Relaxed point defects in Hf3Zn3N (Fd-3m)

Each is one defect in a periodic cell, named by the atoms that it adds and removes. Nearby atoms may have rearranged, and its site needn't be the most stable one. Unless it was free, the lattice is the bulk crystal's, which may come from another functional.

One N vacancy (Hf24N7Zn24), relaxed in r2SCAN:
55
Lattice="5.9706 0 5.9706 0 -5.9706 -5.9706 17.9118 17.9118 11.9412" pbc="T T T"
Zn 2.435 -3.506 -3.507
Hf 4.487 -3.719 -1.502
Hf 2.23 -1.487 -1.523
N 4.49 -1.418 -1.504
Hf 7.442 1.488 -0.801
N 8.94 2.962 0.016
Zn 2.461 0.529 0.524
Zn 6.493 -3.506 0.551
Hf 4.509 -1.487 0.755
Hf 7.463 -0.793 1.493
Hf 5.129 1.522 1.492
Hf 9.757 1.488 1.515
Hf 7.442 3.73 1.514
N 6.007 2.929 2.949
Zn 5.464 -0.524 3.492
Zn 9.495 3.504 3.502
Zn 11.442 5.474 3.485
Hf 13.446 7.475 3.698
Hf 7.464 1.523 3.827
Hf 10.45 0.771 4.477
Hf 6.744 4.458 4.495
Zn 11.425 3.504 5.432
Zn 9.459 5.459 5.467
Zn 11.97 5.966 5.94
Zn 8.959 2.992 5.968
Zn 14.928 8.956 5.969
Zn 17.885 11.934 5.999
Zn 14.416 6.49 6.481
Zn 12.468 8.435 6.478
Hf 17.2 7.475 7.451
Hf 13.445 11.23 7.452
Hf 10.432 4.458 8.182
Hf 16.419 10.444 8.238
Zn 12.468 6.515 8.429
Zn 14.419 8.435 8.429
Zn 18.414 12.443 8.454
Zn 14.957 5.966 8.927
Zn 11.974 9.015 8.923
N 17.916 8.959 8.952
N 14.931 11.94 8.956
Zn 20.868 11.934 8.982
Zn 17.878 14.881 8.99
Hf 18.63 10.444 10.449
Hf 16.42 12.654 10.448
Hf 16.405 8.188 10.463
Hf 14.195 10.425 10.451
Hf 19.417 13.462 11.195
Zn 21.411 11.422 11.427
Zn 17.386 15.449 11.429
N 17.912 11.94 11.936
N 20.875 14.908 11.963
Hf 16.416 10.425 12.673
Hf 21.644 13.462 13.421
Hf 19.432 15.701 13.407
Zn 21.41 15.449 15.453
